Relaxed point defects in RuPAs (P21/c)

Each is one defect in a periodic cell, named by the atoms that it adds and removes. Nearby atoms may have rearranged, and its site needn't be the most stable one. Unless it was free, the lattice is the bulk crystal's, which may come from another functional.

One interstitial As atom (As25P24Ru24, charge +2, atomic moments summing to 0.8 μB), loosely relaxed in r2SCAN:
73
Lattice="-9.2312 0 5.1154 0.3278 6.0513 -10.291 0.3278 -6.0513 -10.291" pbc="T T T"
Ru -3.278 -0.052 -16.739
As -0.998 -0.827 -16.288
P -0.986 2.211 -14.558
As -4.067 0.74 -14.544
Ru -7.804 -0.009 -14.169
Ru -1.755 0.024 -14.139
As -2.544 -2.268 -13.782
P -5.624 -0.843 -13.676
P 0.411 -0.828 -13.669
As 0.356 -3.811 -11.982
P -2.584 0.796 -12.049
As -5.663 2.244 -11.962
As 0.372 2.241 -11.952
P -8.593 0.683 -11.854
Ru -3.367 -3.076 -11.64
Ru -6.458 -0.063 -11.593
Ru -0.412 -0.05 -11.581
Ru -3.34 2.975 -11.586
P -1.2 -2.238 -11.194
As -4.126 -0.785 -11.209
P -7.228 -2.24 -11.129
P -1.19 3.809 -11.127
As -1.418 -5.45 -9.527
P -4.235 -3.849 -9.529
As -1.282 0.837 -9.492
P -4.198 2.203 -9.491
As -7.265 0.757 -9.359
Ru -2.087 -3.041 -9.192
Ru -8.071 -3.003 -9.029
Ru -4.972 0.025 -9.033
Ru -8.034 3.05 -8.978
Ru -2.048 3.06 -9.006
As -5.735 -2.262 -8.661
As 0.218 -3.746 -8.566
P -2.832 -0.798 -8.59
As -5.72 3.778 -8.631
P -2.881 5.155 -8.507
As -0.424 -1.504 -8.202
P -5.761 -5.264 -6.943
As -2.772 -3.799 -6.854
P -5.765 0.787 -6.883
As -2.836 2.23 -6.822
Ru -6.517 -3.084 -6.475
Ru -3.605 -0.071 -6.477
Ru -6.521 2.98 -6.44
Ru -0.496 2.984 -6.415
Ru -0.373 -3.113 -6.266
As -7.324 5.255 -6.088
P -4.33 -2.247 -6.02
As -7.318 -0.789 -6.023
As -1.253 -0.728 -5.963
P -4.371 3.818 -5.974
P -7.07 -4.054 -4.504
P -7.356 2.24 -4.356
As -4.446 0.743 -4.288
P -1.327 2.207 -4.307
Ru -5.181 -3.003 -3.878
Ru -8.159 0.133 -3.86
Ru -5.211 3.055 -3.886
Ru -2.088 0.029 -3.816
As -2.859 -2.261 -3.465
As -8.94 3.77 -3.484
P -5.998 -0.817 -3.421
P 0.087 -0.834 -3.373
P -2.949 0.809 -1.81
P -8.9 0.88 -1.706
As -6.014 2.246 -1.704
Ru -0.756 -0.067 -1.3
Ru -6.786 -0.043 -1.311
As -4.461 -0.777 -0.928
P -7.494 -2.232 -0.785
As -7.619 0.749 0.882
Ru -5.281 0.018 1.264

One interstitial As atom (As25P24Ru24, charge +4, atomic moments summing to 0.9 μB), loosely relaxed in r2SCAN:
73
Lattice="-9.2312 0 5.1154 0.3278 6.0513 -10.291 0.3278 -6.0513 -10.291" pbc="T T T"
Ru -3.3 -0.049 -16.711
As -0.965 -0.822 -16.324
P -0.993 2.171 -14.569
As -4.089 0.736 -14.531
Ru -7.823 -0.065 -14.139
Ru -1.747 -0.003 -14.12
As -2.559 -2.293 -13.791
P -5.641 -0.854 -13.68
P 0.4 -0.834 -13.732
As 0.322 -3.964 -12.125
P -8.653 0.737 -12.018
P -2.586 0.771 -12.045
As 0.367 2.259 -11.951
As -5.67 2.224 -11.932
Ru -3.399 -3.12 -11.591
Ru -6.477 -0.076 -11.586
Ru -0.354 -0.097 -11.558
Ru -3.336 2.949 -11.564
As -4.143 -0.805 -11.206
P -1.352 -2.274 -11.116
P -7.243 -2.246 -11.145
P -1.203 3.794 -11.084
P -4.197 -3.87 -9.452
P -4.166 2.202 -9.482
As -1.259 -5.33 -9.369
As -7.281 0.738 -9.423
As -1.239 0.741 -9.376
Ru -8.072 -3.016 -9.028
Ru -2.059 -3.015 -9.002
Ru -4.925 0.025 -9.023
Ru -8.059 3.025 -9.001
Ru -2.025 3.022 -8.991
As -5.738 -2.27 -8.655
As -5.725 3.791 -8.653
P -2.784 -0.849 -8.534
P -2.798 5.212 -8.524
As 0.266 -2.29 -8.413
P -5.5 1.049 -7.051
P -5.777 -5.245 -6.905
As -2.861 -3.818 -6.808
As -2.812 2.256 -6.803
Ru -6.489 3.001 -6.46
Ru -6.603 -2.999 -6.432
Ru -3.595 -0.048 -6.429
Ru -0.487 2.942 -6.421
Ru -0.518 -3.128 -6.337
As -7.038 -0.406 -6.187
As -1.27 -0.809 -6.005
As -7.328 5.268 -6.042
P -4.366 -2.226 -5.949
P -4.361 3.843 -5.949
P -8.484 -1.973 -5.504
P -7.342 2.201 -4.343
P -1.337 2.173 -4.34
As -7.293 -3.962 -4.197
As -4.402 0.743 -4.234
Ru -5.151 -2.991 -3.851
Ru -8.088 -0.041 -3.943
Ru -5.21 3.033 -3.872
Ru -2.067 0.002 -3.842
As -2.835 -2.291 -3.451
As -8.922 3.725 -3.484
P 0.079 -0.856 -3.372
P -5.909 -0.834 -3.36
P -2.949 0.748 -1.754
P -8.958 0.763 -1.77
As -6.044 2.22 -1.695
Ru -6.822 -0.071 -1.306
Ru -0.768 -0.092 -1.263
As -4.465 -0.812 -0.886
P -7.554 -2.251 -0.784
As -7.615 0.725 0.88
Ru -5.278 0.023 1.287

One interstitial P atom (As24P25Ru24, charge +1), loosely relaxed in r2SCAN:
73
Lattice="-9.2312 0 5.1154 0.3278 6.0513 -10.291 0.3278 -6.0513 -10.291" pbc="T T T"
Ru -3.313 -0.027 -16.749
As -0.974 -0.769 -16.353
As -4.094 0.756 -14.556
P -0.999 2.224 -14.634
Ru -7.771 0.013 -14.194
Ru -1.791 0.053 -14.227
As -2.567 -2.235 -13.785
P -5.637 -0.829 -13.693
P 0.391 -0.804 -13.735
P -8.652 0.789 -12.084
P -2.649 0.817 -12.106
As 0.34 -3.786 -11.98
As -5.69 2.265 -11.972
As 0.32 2.253 -11.999
Ru -0.543 -0.048 -11.778
Ru -3.368 -3.05 -11.567
Ru -6.508 -0.029 -11.615
Ru -3.363 2.996 -11.577
P -1.215 -2.193 -11.223
As -4.184 -0.754 -11.238
P -7.255 -2.209 -11.14
P -1.205 3.853 -11.123
As -1.189 0.904 -9.636
P -4.171 -3.813 -9.478
P -4.211 2.243 -9.485
As -1.229 -5.285 -9.397
As -7.33 0.779 -9.435
Ru -5.032 0.065 -9.053
Ru -8.067 -2.983 -9.041
Ru -1.941 -2.907 -9.009
Ru -8.078 3.076 -9.038
Ru -2.011 3.085 -9.019
As -5.763 -2.246 -8.644
P -3.008 -0.808 -8.592
As -5.736 3.809 -8.609
P -2.786 5.255 -8.534
P -0.882 -0.876 -8.098
P -5.784 -5.246 -6.928
P -5.849 0.781 -6.866
As -2.837 -3.78 -6.835
As -2.865 2.249 -6.847
Ru -6.559 -3.075 -6.451
Ru -0.47 -3.053 -6.46
Ru -3.711 -0.039 -6.535
Ru -6.579 2.968 -6.436
Ru -0.513 2.98 -6.408
As -7.337 5.26 -6.089
P -4.41 -2.196 -6.002
As -7.427 -0.755 -6.022
P -4.409 3.833 -5.99
As -1.269 -0.736 -5.885
P -7.153 -4.042 -4.456
As -4.416 0.767 -4.272
P -7.36 2.187 -4.307
P -1.34 2.239 -4.271
Ru -5.19 -2.993 -3.878
Ru -5.211 3.062 -3.87
Ru -8.093 -0.02 -3.684
Ru -2.09 0.071 -3.726
As -8.656 -2.551 -3.544
As -2.867 -2.245 -3.453
As -8.915 3.775 -3.472
P -5.918 -0.795 -3.377
P 0.079 -0.796 -3.35
P -2.933 0.826 -1.723
As -6.012 2.268 -1.679
P -8.862 0.875 -1.604
Ru -6.763 -0.033 -1.251
Ru -0.758 -0.026 -1.258
As -4.442 -0.76 -0.888
P -7.529 -2.207 -0.802
As -7.596 0.776 0.921
Ru -5.255 0.05 1.287

One interstitial P atom (As24P25Ru24, charge +3), loosely relaxed in r2SCAN:
73
Lattice="-9.2312 0 5.1154 0.3278 6.0513 -10.291 0.3278 -6.0513 -10.291" pbc="T T T"
Ru -3.2 0.034 -16.791
As -0.89 -0.889 -16.186
As -4.085 0.788 -14.56
P -0.987 2.222 -14.564
Ru -1.749 0.046 -14.153
Ru -7.747 0.044 -14.132
As -2.532 -2.265 -13.775
P -5.619 -0.807 -13.746
P 0.426 -0.813 -13.659
P -8.48 0.76 -12.052
As 0.356 -3.802 -11.993
P -2.584 0.815 -12.044
As 0.373 2.248 -11.969
As -5.671 2.251 -11.97
Ru -3.329 -3.065 -11.588
Ru -6.398 -0.062 -11.584
Ru -0.434 -0.042 -11.578
Ru -3.345 2.991 -11.595
As -4.094 -0.77 -11.2
P -1.175 3.818 -11.168
P -7.198 -2.239 -11.138
P -1.193 -2.225 -11.124
As -1.237 -5.352 -9.577
P -4.223 -3.833 -9.526
P -4.172 2.211 -9.494
As -7.257 0.764 -9.406
As -1.224 0.766 -9.403
Ru -8.069 3.058 -9.062
Ru -8.068 -2.991 -9.041
Ru -2.062 -3.016 -8.956
Ru -4.921 0.038 -9.018
Ru -2.017 3.063 -9.031
As -5.737 -2.253 -8.657
As -5.731 3.79 -8.651
P -2.875 5.163 -8.671
P -2.784 -0.778 -8.541
P -1.67 -4.955 -7.423
P -5.792 0.848 -6.953
P -5.783 -5.235 -6.936
As -2.819 2.284 -6.848
As -3.103 -3.4 -6.709
Ru -6.552 -3.041 -6.457
Ru -6.523 3.006 -6.467
Ru -0.567 -3.087 -6.445
Ru -3.659 0.01 -6.429
Ru -0.477 2.968 -6.439
As -7.337 -0.736 -6.087
As -1.281 -0.734 -6.055
As -7.292 5.295 -6.063
P -4.37 3.857 -5.994
P -4.642 -1.945 -5.841
P -7.352 2.222 -4.359
P -7.362 -3.847 -4.34
P -1.313 2.202 -4.334
As -4.418 0.798 -4.236
Ru -5.221 -2.963 -3.868
Ru -8.121 0.032 -3.899
Ru -2.085 0.035 -3.894
Ru -5.193 3.077 -3.89
As -8.91 -2.254 -3.515
As -2.867 -2.252 -3.472
As -8.892 3.798 -3.505
P -5.975 -0.787 -3.396
P 0.086 -0.821 -3.431
P -8.949 0.801 -1.808
P -2.921 0.807 -1.813
As -6.008 2.246 -1.71
Ru -0.734 -0.064 -1.405
Ru -6.813 -0.041 -1.32
As -4.467 -0.767 -0.946
P -7.567 -2.224 -0.85
As -7.63 0.763 0.852
Ru -5.285 0.043 1.255

One interstitial P atom (As24P25Ru24, charge -1), loosely relaxed in r2SCAN:
73
Lattice="-9.2312 0 5.1154 0.3278 6.0513 -10.291 0.3278 -6.0513 -10.291" pbc="T T T"
Ru -3.297 -0.036 -16.758
As -0.965 -0.77 -16.34
As -4.105 0.763 -14.571
P -1.014 2.222 -14.605
Ru -7.79 0.034 -14.173
Ru -1.815 0.045 -14.215
As -2.57 -2.242 -13.796
P 0.383 -0.808 -13.751
P -5.647 -0.819 -13.706
P -2.638 0.818 -12.102
As 0.344 -3.781 -11.98
P -8.625 0.802 -12.024
As -5.672 2.258 -11.967
As 0.326 2.267 -12.011
Ru -0.527 -0.04 -11.8
Ru -3.38 -3.053 -11.612
Ru -6.478 -0.038 -11.613
Ru -3.352 2.999 -11.573
P -1.217 -2.188 -11.234
As -4.163 -0.752 -11.235
P -7.244 -2.216 -11.147
P -1.2 3.868 -11.131
As -1.047 1.003 -9.693
P -4.199 -3.831 -9.508
P -4.193 2.241 -9.481
As -1.241 -5.258 -9.411
As -7.322 0.777 -9.428
Ru -2.072 -2.908 -9.149
Ru -5.027 0.059 -9.052
Ru -8.075 -2.986 -9.046
Ru -8.035 3.077 -8.991
Ru -1.994 3.101 -9.024
As -5.78 -2.265 -8.651
As -5.727 3.803 -8.598
P -3.154 -0.992 -8.532
P -2.781 5.264 -8.543
P -1.011 -0.74 -8.255
P -5.774 -5.244 -6.919
P -5.849 0.778 -6.855
As -2.761 -3.774 -6.843
As -2.851 2.237 -6.848
Ru -6.554 -3.077 -6.458
Ru -3.711 -0.058 -6.514
Ru -6.572 2.969 -6.408
Ru -0.507 2.98 -6.409
Ru -0.37 -3.103 -6.252
As -7.333 5.271 -6.061
P -4.383 -2.244 -6
As -7.426 -0.76 -6.009
As -1.223 -0.787 -5.951
P -4.395 3.832 -5.99
P -7.248 -3.953 -4.426
As -4.423 0.76 -4.274
P -7.365 2.198 -4.3
P -1.344 2.227 -4.293
Ru -5.203 -2.997 -3.874
Ru -5.217 3.065 -3.884
Ru -2.089 0.059 -3.767
Ru -8.078 0.002 -3.673
As -2.874 -2.246 -3.459
As -8.906 3.804 -3.458
As -8.768 -2.524 -3.415
P -5.927 -0.807 -3.379
P 0.083 -0.801 -3.357
P -2.928 0.822 -1.754
As -6.011 2.26 -1.689
P -8.861 0.858 -1.605
Ru -0.755 -0.02 -1.275
Ru -6.742 -0.036 -1.244
As -4.435 -0.757 -0.888
P -7.493 -2.221 -0.777
As -7.598 0.768 0.918
Ru -5.26 0.044 1.292

One interstitial P atom (As24P25Ru24, charge -3), loosely relaxed in r2SCAN:
73
Lattice="-9.2312 0 5.1154 0.3278 6.0513 -10.291 0.3278 -6.0513 -10.291" pbc="T T T"
P 0.027 1.052 -18.067
Ru -3.347 -0.017 -16.896
As -1.036 -0.803 -16.29
As -4.027 0.785 -14.628
P -1.017 2.251 -14.511
Ru -7.671 0.057 -14.223
Ru -1.722 0.061 -14.013
As -2.538 -2.234 -13.788
P -5.568 -0.764 -13.784
P 0.394 -0.813 -13.609
As 0.351 -3.781 -12.02
P -2.608 0.802 -12.017
As -5.67 2.233 -12.031
As 0.351 2.281 -11.936
Ru -3.413 -3.054 -11.688
Ru -6.415 -0.065 -11.74
Ru -3.359 3 -11.585
Ru -0.418 -0.033 -11.546
P -7.221 -2.216 -11.213
P -1.209 -2.202 -11.175
As -4.156 -0.748 -11.206
P -1.201 3.868 -11.162
P -8.43 0.664 -11.046
As -1.516 -5.25 -9.643
P -4.268 -3.799 -9.557
P -4.161 2.232 -9.477
As -1.233 0.793 -9.409
Ru -2.177 -2.932 -9.248
Ru -8.06 -2.945 -9.077
As -7.214 0.802 -9.146
Ru -8.034 3.107 -8.963
Ru -2.006 3.11 -9.046
Ru -4.881 0.064 -8.944
As -5.735 -2.218 -8.659
As 0.235 -2.278 -8.616
P -2.781 -0.798 -8.62
As -5.728 3.814 -8.647
P -2.865 5.237 -8.616
P -5.802 -5.237 -6.959
As -2.819 -3.735 -6.94
P -5.739 0.821 -6.873
As -2.826 2.272 -6.867
Ru -6.541 -3.042 -6.485
Ru -3.584 -0.04 -6.453
Ru -6.537 2.994 -6.457
Ru -0.501 3.003 -6.455
Ru -0.399 -3.176 -6.259
As -7.32 -0.761 -6.055
As -1.259 -0.799 -6.063
As -7.344 5.314 -6.115
P -4.355 -2.217 -6.015
P -4.392 3.868 -6.043
P -7.339 -3.804 -4.373
P -7.363 2.222 -4.365
P -1.32 2.234 -4.364
As -4.429 0.784 -4.309
Ru -5.192 -2.959 -3.915
Ru -8.135 0.045 -3.877
Ru -2.098 0.049 -3.925
Ru -5.193 3.079 -3.946
As -2.892 -2.221 -3.485
As -8.886 3.831 -3.528
P -5.98 -0.808 -3.442
P 0.091 -0.779 -3.417
P -2.97 0.834 -1.866
P -8.969 0.805 -1.798
As -6.027 2.25 -1.761
Ru -6.812 -0.039 -1.356
Ru -0.811 -0.017 -1.437
As -4.486 -0.758 -0.951
P -7.535 -2.237 -0.849
As -7.627 0.793 0.823
Ru -5.332 0.051 1.209

One interstitial P atom (As24P25Ru24, charge +2, atomic moments summing to 0.9 μB), loosely relaxed in r2SCAN:
73
Lattice="-9.2312 0 5.1154 0.3278 6.0513 -10.291 0.3278 -6.0513 -10.291" pbc="T T T"
Ru -3.303 -0.027 -16.735
As -0.967 -0.763 -16.343
P -0.996 2.227 -14.62
As -4.092 0.753 -14.549
Ru -7.771 0.012 -14.193
Ru -1.77 0.049 -14.182
As -2.562 -2.239 -13.777
P -5.634 -0.83 -13.686
P 0.391 -0.81 -13.71
P -8.645 0.789 -12.079
P -2.627 0.823 -12.095
As 0.347 -3.788 -11.979
As -5.687 2.265 -11.97
As 0.337 2.271 -11.977
Ru -0.473 -0.041 -11.653
Ru -3.358 -3.047 -11.568
Ru -6.5 -0.028 -11.609
Ru -3.355 3.002 -11.58
P -1.206 -2.209 -11.19
As -4.169 -0.751 -11.231
P -7.249 -2.204 -11.137
P -1.204 3.862 -11.121
As -1.256 0.926 -9.607
P -4.183 -3.82 -9.489
P -4.222 2.251 -9.492
As -1.233 -5.295 -9.397
As -7.331 0.776 -9.427
Ru -5.026 0.069 -9.05
Ru -8.075 -2.986 -9.037
Ru -1.959 -2.931 -9.003
Ru -8.084 3.074 -9.032
Ru -2.033 3.091 -9.018
As -5.762 -2.25 -8.657
P -3.033 -0.838 -8.562
As -5.741 3.815 -8.621
P -2.793 5.262 -8.53
P -0.913 -0.926 -8.108
P -5.777 -5.25 -6.932
P -5.82 0.808 -6.878
As -2.832 -3.788 -6.817
As -2.859 2.254 -6.836
Ru -6.538 -3.075 -6.464
Ru -0.463 -3.052 -6.464
Ru -3.695 -0.04 -6.508
Ru -6.564 2.983 -6.443
Ru -0.503 2.991 -6.416
As -7.354 -0.772 -6.063
As -7.332 5.268 -6.091
P -4.394 -2.202 -5.989
P -4.399 3.836 -5.983
As -1.257 -0.727 -5.892
P -7.151 -4.049 -4.47
As -4.44 0.766 -4.269
P -7.371 2.207 -4.332
P -1.342 2.236 -4.283
Ru -5.197 -2.998 -3.878
Ru -5.22 3.061 -3.871
Ru -8.169 -0.017 -3.789
Ru -2.102 0.071 -3.748
As -8.667 -2.576 -3.558
As -2.871 -2.242 -3.459
As -8.925 3.783 -3.481
P -5.949 -0.803 -3.393
P 0.074 -0.796 -3.354
P -2.933 0.829 -1.733
As -6.016 2.269 -1.687
P -8.867 0.888 -1.637
Ru -6.782 -0.032 -1.29
Ru -0.758 -0.022 -1.265
As -4.446 -0.754 -0.896
P -7.532 -2.209 -0.808
As -7.605 0.774 0.907
Ru -5.26 0.051 1.28

One interstitial P atom (As24P25Ru24, charge +4, atomic moments summing to 0.9 μB), loosely relaxed in r2SCAN:
73
Lattice="-9.2312 0 5.1154 0.3278 6.0513 -10.291 0.3278 -6.0513 -10.291" pbc="T T T"
Ru -3.197 0.04 -16.785
As -0.894 -0.898 -16.172
P -0.987 2.226 -14.561
As -4.083 0.788 -14.545
Ru -7.766 0.04 -14.176
Ru -1.747 0.047 -14.156
As -2.533 -2.265 -13.776
P -5.625 -0.812 -13.734
P 0.425 -0.815 -13.655
P -8.465 0.79 -12.057
As 0.357 -3.798 -11.99
P -2.583 0.817 -12.043
As 0.371 2.25 -11.965
As -5.674 2.256 -11.968
Ru -3.327 -3.064 -11.587
Ru -6.419 -0.06 -11.589
Ru -0.436 -0.041 -11.577
Ru -3.344 2.993 -11.595
As -4.1 -0.769 -11.203
P -1.177 3.817 -11.16
P -7.198 -2.243 -11.137
P -1.191 -2.224 -11.122
As -1.239 -5.35 -9.58
P -4.22 -3.832 -9.527
P -4.174 2.209 -9.495
As -7.255 0.766 -9.391
As -1.227 0.762 -9.402
Ru -8.07 3.06 -9.059
Ru -8.07 -2.991 -9.042
Ru -2.057 -3.035 -8.95
Ru -4.925 0.036 -9.024
Ru -2.02 3.061 -9.026
As -5.737 -2.254 -8.659
As -5.727 3.788 -8.656
P -2.875 5.154 -8.664
P -2.788 -0.785 -8.549
P -1.658 -4.972 -7.4
P -5.778 -5.225 -6.95
P -5.789 0.848 -6.949
As -2.819 2.28 -6.845
As -3.102 -3.399 -6.709
Ru -6.547 -3.042 -6.461
Ru -6.52 3.011 -6.47
Ru -0.561 -3.094 -6.448
Ru -3.656 0.006 -6.431
Ru -0.475 2.971 -6.444
As -7.336 -0.736 -6.086
As -1.278 -0.734 -6.055
As -7.287 5.292 -6.078
P -4.368 3.858 -5.992
P -4.641 -1.946 -5.839
P -7.363 -3.844 -4.35
P -7.352 2.22 -4.362
P -1.312 2.203 -4.335
As -4.423 0.798 -4.242
Ru -5.222 -2.967 -3.868
Ru -8.122 0.033 -3.898
Ru -2.084 0.036 -3.891
Ru -5.197 3.079 -3.89
As -8.91 -2.254 -3.519
As -2.868 -2.251 -3.471
As -8.895 3.789 -3.516
P -5.977 -0.79 -3.4
P 0.081 -0.819 -3.428
P -8.947 0.805 -1.809
P -2.929 0.813 -1.827
As -6.008 2.247 -1.71
Ru -0.734 -0.058 -1.375
Ru -6.811 -0.037 -1.318
As -4.468 -0.767 -0.952
P -7.565 -2.219 -0.846
As -7.628 0.765 0.854
Ru -5.27 0.043 1.255

Ru in place of one As atom (As23P24Ru25, charge +1, atomic moments summing to 1.9 μB), loosely relaxed in r2SCAN:
72
Lattice="-9.2312 0 5.1154 0.3278 6.0513 -10.291 0.3278 -6.0513 -10.291" pbc="T T T"
Ru -3.321 -0.024 -16.72
As -0.956 -0.75 -16.347
P -0.976 2.217 -14.681
As -4.092 0.756 -14.527
Ru -7.779 -0.019 -14.178
Ru -1.741 0.036 -14.154
As -2.548 -2.26 -13.776
P -5.637 -0.824 -13.674
P 0.391 -0.805 -13.662
P -8.644 0.824 -12.099
P -2.593 0.811 -12.051
As 0.327 -3.821 -11.957
As -5.705 2.263 -11.962
As 0.341 2.274 -11.964
Ru -3.368 -3.062 -11.589
Ru -6.504 -0.036 -11.578
Ru -3.349 2.986 -11.59
Ru -0.434 -0.037 -11.523
As -4.148 -0.762 -11.198
P -7.26 -2.206 -11.116
P -1.237 -2.214 -11.087
P -1.216 3.836 -11.106
P -4.188 -3.843 -9.465
P -4.192 2.214 -9.484
As -1.245 -5.293 -9.374
As -7.299 0.766 -9.406
As -1.273 0.777 -9.368
Ru -8.093 -2.981 -8.998
Ru -2.041 -2.992 -8.973
Ru -4.947 0.033 -9.013
Ru -8.085 3.059 -9.024
Ru -2.043 3.066 -8.996
As -5.747 3.79 -8.656
As -5.744 -2.265 -8.613
P -2.785 -0.808 -8.518
P -2.803 5.246 -8.529
P -5.797 -5.245 -6.914
P -5.749 0.845 -6.933
As -2.876 -3.779 -6.822
As -2.846 2.274 -6.809
Ru -0.493 -3.053 -6.501
Ru -6.538 2.987 -6.457
Ru -6.586 -3.048 -6.391
Ru -3.64 -0.024 -6.431
Ru -0.498 2.996 -6.419
As -1.282 -0.772 -6.09
As -7.309 -0.705 -6.076
As -7.339 5.27 -6.079
P -4.404 -2.197 -5.956
P -4.395 3.845 -5.965
P -7.28 -3.975 -4.312
P -7.353 2.233 -4.341
P -1.332 2.205 -4.328
Ru -8.793 -2.314 -4.238
As -4.429 0.765 -4.246
Ru -5.21 -2.995 -3.851
Ru -2.082 0.03 -3.87
Ru -8.099 0.085 -3.871
Ru -5.211 3.062 -3.861
As -2.862 -2.276 -3.497
As -8.929 3.761 -3.496
P -5.968 -0.801 -3.371
P 0.06 -0.817 -3.389
P -8.976 0.827 -1.773
P -2.939 0.798 -1.771
As -6.028 2.272 -1.668
Ru -6.83 -0.029 -1.302
Ru -0.786 -0.043 -1.269
P -7.619 -2.208 -0.906
As -4.478 -0.768 -0.908
As -7.632 0.764 0.889
Ru -5.282 0.035 1.272

Ru in place of one As atom (As23P24Ru25, charge +3), loosely relaxed in r2SCAN:
72
Lattice="-9.2312 0 5.1154 0.3278 6.0513 -10.291 0.3278 -6.0513 -10.291" pbc="T T T"
Ru -3.322 -0.015 -16.728
As -0.955 -0.752 -16.355
P -0.973 2.214 -14.696
As -4.093 0.752 -14.531
Ru -7.771 -0.029 -14.182
Ru -1.738 0.03 -14.155
As -2.56 -2.268 -13.799
P -5.633 -0.833 -13.676
P 0.392 -0.797 -13.684
P -8.641 0.816 -12.101
P -2.602 0.822 -12.064
As 0.334 -3.845 -11.992
As -5.702 2.265 -11.955
As 0.34 2.283 -11.973
Ru -3.349 -3.064 -11.586
Ru -6.502 -0.041 -11.581
Ru -3.349 2.992 -11.597
Ru -0.444 -0.018 -11.536
As -4.147 -0.758 -11.204
P -7.258 -2.202 -11.125
P -1.259 -2.156 -11.085
P -1.216 3.838 -11.121
P -4.175 -3.834 -9.455
P -4.191 2.22 -9.492
As -1.236 -5.292 -9.379
As -7.296 0.77 -9.417
As -1.284 0.79 -9.387
Ru -8.097 -2.976 -8.994
Ru -1.995 -2.962 -8.981
Ru -4.945 0.037 -9.013
Ru -8.087 3.061 -9.04
Ru -2.039 3.075 -9.008
As -5.747 3.797 -8.66
As -5.751 -2.259 -8.61
P -2.793 -0.799 -8.515
P -2.802 5.255 -8.53
P -5.802 -5.242 -6.912
P -5.732 0.866 -6.945
As -2.871 -3.777 -6.834
As -2.843 2.28 -6.814
Ru -0.484 -3.054 -6.522
Ru -6.536 2.988 -6.46
Ru -6.634 -3.026 -6.354
Ru -3.641 -0.024 -6.433
Ru -0.492 2.997 -6.428
As -1.282 -0.779 -6.096
As -7.311 -0.671 -6.127
As -7.342 5.266 -6.081
P -4.41 -2.191 -5.954
P -4.398 3.851 -5.969
P -7.354 2.203 -4.359
P -7.262 -3.999 -4.295
Ru -8.771 -2.316 -4.319
As -4.435 0.76 -4.253
P -1.337 2.203 -4.348
Ru -5.209 -2.995 -3.856
Ru -8.149 -0.046 -3.868
Ru -2.079 0.032 -3.875
Ru -5.219 3.05 -3.869
As -2.86 -2.282 -3.506
As -8.921 3.74 -3.507
P -5.951 -0.814 -3.357
P 0.059 -0.817 -3.398
P -8.975 0.83 -1.766
P -2.939 0.793 -1.776
As -6.021 2.278 -1.67
Ru -6.834 -0.033 -1.32
Ru -0.786 -0.041 -1.277
P -7.611 -2.208 -0.89
As -4.473 -0.767 -0.906
As -7.632 0.767 0.882
Ru -5.282 0.051 1.27

Ru in place of one As atom (As23P24Ru25, charge -1, atomic moments summing to 1.9 μB), loosely relaxed in r2SCAN:
72
Lattice="-9.2312 0 5.1154 0.3278 6.0513 -10.291 0.3278 -6.0513 -10.291" pbc="T T T"
Ru -3.315 -0.039 -16.73
As -0.957 -0.755 -16.352
P -0.986 2.219 -14.669
As -4.089 0.759 -14.544
Ru -7.788 -0.002 -14.181
Ru -1.751 0.03 -14.166
As -2.534 -2.261 -13.755
P -5.64 -0.816 -13.688
P 0.392 -0.808 -13.68
P -8.647 0.832 -12.088
P -2.589 0.812 -12.062
As 0.321 -3.791 -11.975
As -5.699 2.271 -11.979
As 0.343 2.275 -11.971
Ru -3.386 -3.057 -11.615
Ru -6.498 -0.027 -11.591
Ru -0.433 -0.025 -11.566
Ru -3.347 2.989 -11.593
As -4.144 -0.764 -11.206
P -7.253 -2.205 -11.129
P -1.207 3.842 -11.112
P -1.151 -2.238 -11.047
P -4.209 -3.835 -9.496
P -4.196 2.216 -9.491
As -1.265 -5.285 -9.381
As -7.298 0.772 -9.413
As -1.268 0.756 -9.391
Ru -8.08 -2.983 -9.038
Ru -2.126 -3.019 -8.978
Ru -4.953 0.038 -9.021
Ru -8.078 3.063 -9.02
Ru -2.045 3.058 -9.005
As -5.75 3.792 -8.666
As -5.742 -2.268 -8.636
P -2.798 -0.826 -8.531
P -2.809 5.234 -8.539
P -5.788 -5.244 -6.927
P -5.756 0.836 -6.931
As -2.851 -3.776 -6.82
As -2.842 2.268 -6.819
Ru -6.537 2.99 -6.462
Ru -6.564 -3.058 -6.423
Ru -0.5 -3.063 -6.422
Ru -3.63 -0.026 -6.439
Ru -0.499 2.995 -6.437
As -1.278 -0.775 -6.085
As -7.313 -0.725 -6.076
As -7.338 5.28 -6.083
P -4.389 -2.214 -5.974
P -4.388 3.842 -5.972
P -7.358 2.233 -4.351
P -7.287 -3.941 -4.332
As -4.426 0.77 -4.257
P -1.328 2.217 -4.329
Ru -8.823 -2.342 -4.101
Ru -5.195 -2.992 -3.86
Ru -2.084 0.035 -3.871
Ru -8.098 0.083 -3.884
Ru -5.214 3.069 -3.878
As -2.859 -2.269 -3.497
As -8.929 3.769 -3.508
P -5.97 -0.802 -3.392
P 0.06 -0.812 -3.393
P -8.968 0.825 -1.786
P -2.936 0.817 -1.776
As -6.023 2.275 -1.674
Ru -6.819 -0.023 -1.315
Ru -0.784 -0.03 -1.274
P -7.629 -2.202 -0.959
As -4.474 -0.763 -0.921
As -7.628 0.765 0.873
Ru -5.288 0.027 1.259
